Relaxed surfaces of Fe7Ga (I4/mmm)

Miller indices refer to the conventional cell with roughly a = 4.1 Å, c = 11.5 Å. A slab's termination, or an adsorbate's site, needn't be the most stable one. Unless it was free, the lattice is the bulk crystal's, which may come from another functional.

A (100) slab with F added as an adsorbate (FFe70Ga10, net moment 174.6 μB), relaxed in RPBE with the first 48 atoms held:
81
Lattice="8.2314 0 0 0 11.5974 0 0 0 22.3714" pbc="T T F"
Ga 0 5.799 5.633
Ga 4.116 5.799 5.633
Fe 2.058 1.507 5.832
Fe 6.174 1.507 5.832
Fe 0 2.951 5.842
Fe 4.116 2.951 5.842
Fe 0 8.647 5.842
Fe 4.116 8.647 5.842
Fe 2.058 10.09 5.832
Fe 6.174 10.09 5.832
Fe 0 0 5.927
Fe 4.116 0 5.927
Fe 2.058 4.34 5.895
Fe 6.174 4.34 5.895
Fe 2.058 7.257 5.895
Fe 6.174 7.257 5.895
Ga 2.058 0 7.916
Ga 6.174 0 7.916
Fe 0 1.5 7.863
Fe 4.116 1.5 7.863
Fe 2.058 2.893 7.875
Fe 6.174 2.893 7.875
Fe 0 4.33 7.855
Fe 4.116 4.33 7.855
Fe 2.058 5.799 7.901
Fe 6.174 5.799 7.901
Fe 0 7.267 7.855
Fe 4.116 7.267 7.855
Fe 2.058 8.704 7.875
Fe 6.174 8.704 7.875
Fe 0 10.097 7.863
Fe 4.116 10.097 7.863
Fe 0 0 9.936
Fe 4.116 0 9.936
Fe 2.058 1.509 9.936
Fe 6.174 1.509 9.936
Fe 0 2.928 9.936
Fe 4.116 2.928 9.936
Fe 2.058 4.309 9.936
Fe 6.174 4.309 9.936
Ga 0 5.799 9.936
Ga 4.116 5.799 9.936
Fe 2.058 7.289 9.936
Fe 6.174 7.289 9.936
Fe 0 8.669 9.936
Fe 4.116 8.669 9.936
Fe 2.058 10.088 9.936
Fe 6.174 10.088 9.936
Ga 6.172 0.006 11.948
Fe 0 1.489 12.023
Fe 4.115 1.506 12.001
Fe 2.056 2.899 11.983
Fe 6.178 2.896 11.99
Fe 0 4.335 12.018
Fe 4.119 4.332 12.013
Fe 2.057 5.795 11.951
Fe 6.174 5.798 11.958
Fe 0.001 7.266 12.028
Fe 4.113 7.261 12.013
Fe 2.056 8.715 12.008
Fe 6.181 8.702 11.996
Fe 4.114 10.093 12.007
Fe 8.227 10.1 12.03
Ga 2.057 11.586 11.967
Fe 4.126 0.01 13.929
Fe 2.076 7.212 13.938
Fe 0.009 0.053 14.034
Fe 2.086 1.546 14.004
Fe 6.175 1.52 14.025
Fe 0.002 2.954 14.028
Fe 4.126 2.972 14.032
Fe 2.064 4.349 13.967
Fe 6.187 4.351 13.967
Fe 6.184 7.23 13.965
Fe 4.134 8.627 14.024
Fe 6.115 10.087 14.011
Fe 0.004 8.592 14.094
Fe 2.129 10.082 14.094
Ga 0.008 5.788 14.273
Ga 4.134 5.783 14.257
F 0.501 10.187 15.458

A (100) slab with F added as an adsorbate (FFe70Ga10, net moment 174.5 μB), relaxed in RPBE with the first 48 atoms held:
81
Lattice="8.2314 0 0 0 11.5974 0 0 0 22.3714" pbc="T T F"
Ga 0 5.799 5.633
Ga 4.116 5.799 5.633
Fe 2.058 1.507 5.832
Fe 6.174 1.507 5.832
Fe 0 2.951 5.842
Fe 4.116 2.951 5.842
Fe 0 8.647 5.842
Fe 4.116 8.647 5.842
Fe 2.058 10.09 5.832
Fe 6.174 10.09 5.832
Fe 0 0 5.927
Fe 4.116 0 5.927
Fe 2.058 4.34 5.895
Fe 6.174 4.34 5.895
Fe 2.058 7.257 5.895
Fe 6.174 7.257 5.895
Ga 2.058 0 7.916
Ga 6.174 0 7.916
Fe 0 1.5 7.863
Fe 4.116 1.5 7.863
Fe 2.058 2.893 7.875
Fe 6.174 2.893 7.875
Fe 0 4.33 7.855
Fe 4.116 4.33 7.855
Fe 2.058 5.799 7.901
Fe 6.174 5.799 7.901
Fe 0 7.267 7.855
Fe 4.116 7.267 7.855
Fe 2.058 8.704 7.875
Fe 6.174 8.704 7.875
Fe 0 10.097 7.863
Fe 4.116 10.097 7.863
Fe 0 0 9.936
Fe 4.116 0 9.936
Fe 2.058 1.509 9.936
Fe 6.174 1.509 9.936
Fe 0 2.928 9.936
Fe 4.116 2.928 9.936
Fe 2.058 4.309 9.936
Fe 6.174 4.309 9.936
Ga 0 5.799 9.936
Ga 4.116 5.799 9.936
Fe 2.058 7.289 9.936
Fe 6.174 7.289 9.936
Fe 0 8.669 9.936
Fe 4.116 8.669 9.936
Fe 2.058 10.088 9.936
Fe 6.174 10.088 9.936
Ga 2.061 0 11.981
Ga 6.177 0.002 11.956
Fe -0.001 1.499 12.023
Fe 4.116 1.504 12.01
Fe 2.059 2.89 12.004
Fe 6.171 2.901 11.988
Fe 0.002 4.337 12.009
Fe 4.112 4.337 12.013
Fe 2.057 5.799 11.964
Fe 6.174 5.799 11.958
Fe 0.002 7.262 12.009
Fe 4.113 7.261 12.013
Fe 2.058 8.709 12.003
Fe 6.172 8.697 11.988
Fe 4.117 10.095 12.011
Fe 8.23 10.101 12.021
Fe 4.17 0.002 13.93
Fe 6.164 1.521 14.02
Fe 4.124 2.976 14.023
Fe 8.206 2.992 14.008
Fe 2.061 4.352 13.97
Fe 6.166 4.367 13.969
Fe 2.058 7.248 13.969
Fe 6.169 7.232 13.97
Fe 4.124 8.62 14.024
Fe 8.204 8.61 14.013
Fe 6.164 10.079 14.016
Fe 8.168 11.596 13.972
Fe 2.056 1.585 14.098
Fe 2.055 10.013 14.096
Ga 0.001 5.799 14.25
Ga 4.112 5.802 14.258
F 1.657 0.001 15.414
